Relaxed surfaces of Cs2CaSiO4 (I-4)

Miller indices refer to the conventional cell with roughly a = 6.0 Å, c = 8.7 Å. A slab's termination, or an adsorbate's site, needn't be the most stable one. Unless it was free, the lattice is the bulk crystal's, which may come from another functional.

A (101) slab (6 Ca, 12 Cs, 24 O and 6 Si atoms), relaxed in r2SCAN with the first 18 atoms held:
48
Lattice="6.0174 0 0 -0.1724 10.5202 0 0 0 31.1845" pbc="T T F"
Cs 0.172 0.101 13.125
Cs 3.095 5.362 13.125
O 5.95 4.082 14.026
O 2.855 9.342 14.026
Cs 3.181 1.872 14.359
Cs 0.086 7.132 14.359
Si 0.172 3.642 15.592
Si 3.095 8.902 15.592
O 5.922 2.026 15.737
O 2.827 7.286 15.737
O 1.715 3.969 16.059
O 4.638 9.229 16.059
O 5.155 4.492 16.547
O 2.06 9.752 16.547
Ca 0.259 0.152 16.826
Ca 3.181 5.412 16.826
Cs 3.267 1.922 18.06
Cs 0.172 7.182 18.06
Cs 2.503 8.717 8.654
O 3.222 1.961 9.198
Cs 5.987 0.762 9.253
Cs 3.017 4.838 9.263
O 5.825 7.861 9.301
Si 3.056 1.749 10.795
Si -0.058 7.181 10.773
O 5.46 5.6 10.866
O 2.563 0.206 11.102
O 1.531 7.236 11.296
O 1.953 2.802 11.447
O 4.493 2.043 11.579
Ca -0.021 3.676 11.818
O 5.047 8.027 11.876
Ca 2.99 8.792 11.937
O 0.038 0.18 19.067
Cs 3.271 9.043 19.115
Cs 0.397 3.473 19.337
O 2.649 5.894 19.364
O 3.662 3.686 20.545
Si 3.591 5.321 20.628
O 5.104 5.945 20.575
Si 0.301 10.474 20.632
O 1.833 0.824 20.929
O 0.619 8.869 20.924
Ca 1.074 6.721 21.029
O 5.227 0.422 21.586
Ca 3.564 1.817 21.643
O 2.835 5.866 21.981
Cs 4.299 8.315 22.739

A (101) slab (3 Ca, 6 Cs, 12 O and 3 Si atoms), relaxed in r2SCAN with the first 8 atoms held:
24
Lattice="6.0174 0 0 -2.9225 5.2601 0 0 0 29.9508" pbc="T T F"
Cs 5.845 0.101 13.125
O -0.44 3.218 14.026
Cs 2.836 1.872 14.359
Si -0.172 3.642 15.592
O 1.37 4.193 15.737
O -1.207 4.832 16.059
O -0.413 2.325 16.547
Ca 5.759 0.152 16.826
Cs 0.003 3.755 8.412
O 2.806 1.345 8.851
Cs -0.117 0.261 9.567
Si 2.922 1.807 10.418
O 4.192 2.85 10.638
O 1.526 2.549 10.897
O 3.164 0.453 11.342
Ca -0.133 3.599 11.898
Cs 2.649 1.909 18.247
O 2.666 4.933 18.924
Cs -0.379 3.633 19.892
Si 5.568 0.056 20.522
O 4.237 0.961 20.829
O 0.902 0.917 20.877
O 2.599 3.91 21.359
Ca 2.577 1.844 21.821

A (112) slab (4 Ca, 8 Cs, 16 O and 4 Si atoms), relaxed in r2SCAN with the first 14 atoms held:
32
Lattice="6.0174 0 0 0 8.631 0 0 0 27.9816" pbc="T T F"
O 4.81 1.243 11.943
O 1.37 0.535 12.044
Si 5.845 0 12.24
Ca 2.836 2.158 12.24
Cs 5.845 4.315 12.24
Cs 2.836 6.473 12.24
O 5.605 8.096 13.777
O 2.483 3.072 14.205
O 1.715 5.558 14.95
O 4.293 4.85 15.052
Cs 2.75 0 15.248
Cs 5.759 2.158 15.248
Si 2.75 4.315 15.248
Ca 5.759 6.473 15.248
Cs 5.815 2.979 7.845
O 2.774 2.848 8.432
O 1.5 5.202 8.901
O 4.165 5.063 9.103
Si 2.763 4.217 9.312
Ca 5.801 6.35 9.304
Cs 2.997 0.313 9.48
O 2.606 3.874 10.912
O 5.584 7.422 11.143
O 2.544 3.772 16.799
O 5.186 7.737 16.918
O 0.799 0.805 18.196
Ca 2.438 2.144 18.184
Cs 5.172 4.977 18.16
Si 5.42 8.555 18.323
O 4.164 0.983 18.511
O 5.494 7.469 19.531
Cs 2.416 7.584 19.954

A (213) slab (6 Ca, 12 Cs, 24 O and 6 Si atoms), relaxed in r2SCAN with the first 17 atoms held:
48
Lattice="6.0174 0 0 -2.9225 13.2912 0 0 0 28.8175" pbc="T T F"
Cs -0.172 2.843 12.417
O 2.682 11.062 12.816
Cs 2.836 4.944 12.905
O 1.37 7.611 13.323
Si -0.172 7.046 13.393
O -1.207 8.324 13.385
Ca 2.836 9.148 13.881
O 2.483 1.187 14.049
Cs -0.172 11.25 14.37
O -0.413 6.177 14.768
Cs 5.759 0.06 14.858
Si 2.75 2.162 15.346
O 4.293 2.727 15.276
O 1.715 3.44 15.338
Ca -0.259 4.264 15.834
O 2.483 9.594 16.002
Cs 2.75 6.366 16.323
Cs -0.155 2.464 7.892
O 2.794 2.349 8.33
Cs 0.039 12.922 8.714
O 1.631 4.57 9.392
Si 2.808 3.419 9.552
O 4.266 4.19 9.625
Ca -0.163 5.48 10.006
O 2.757 10.628 10.186
Cs 2.921 7.84 10.699
O 2.558 2.667 10.993
Cs -0.13 10.059 11.019
O 1.622 12.891 11.202
Si 2.849 11.793 11.339
O -1.7 12.545 11.296
Ca 2.76 0.7 11.936
O -0.428 6.162 12.014
O 2.529 1.278 16.73
O -1.762 11.338 16.968
Cs -0.242 8.529 17.282
Si 2.811 10.595 17.253
O 1.647 11.752 17.336
Ca -0.238 12.646 17.673
O -0.468 5.142 17.784
Cs -0.334 2.2 18.381
O 2.883 9.687 18.609
Si -0.256 5.645 19.338
O 1.134 6.549 19.415
O 4.479 6.62 19.713
Ca 2.773 7.897 19.764
O -0.176 4.318 20.276
Cs 2.778 4.371 20.726
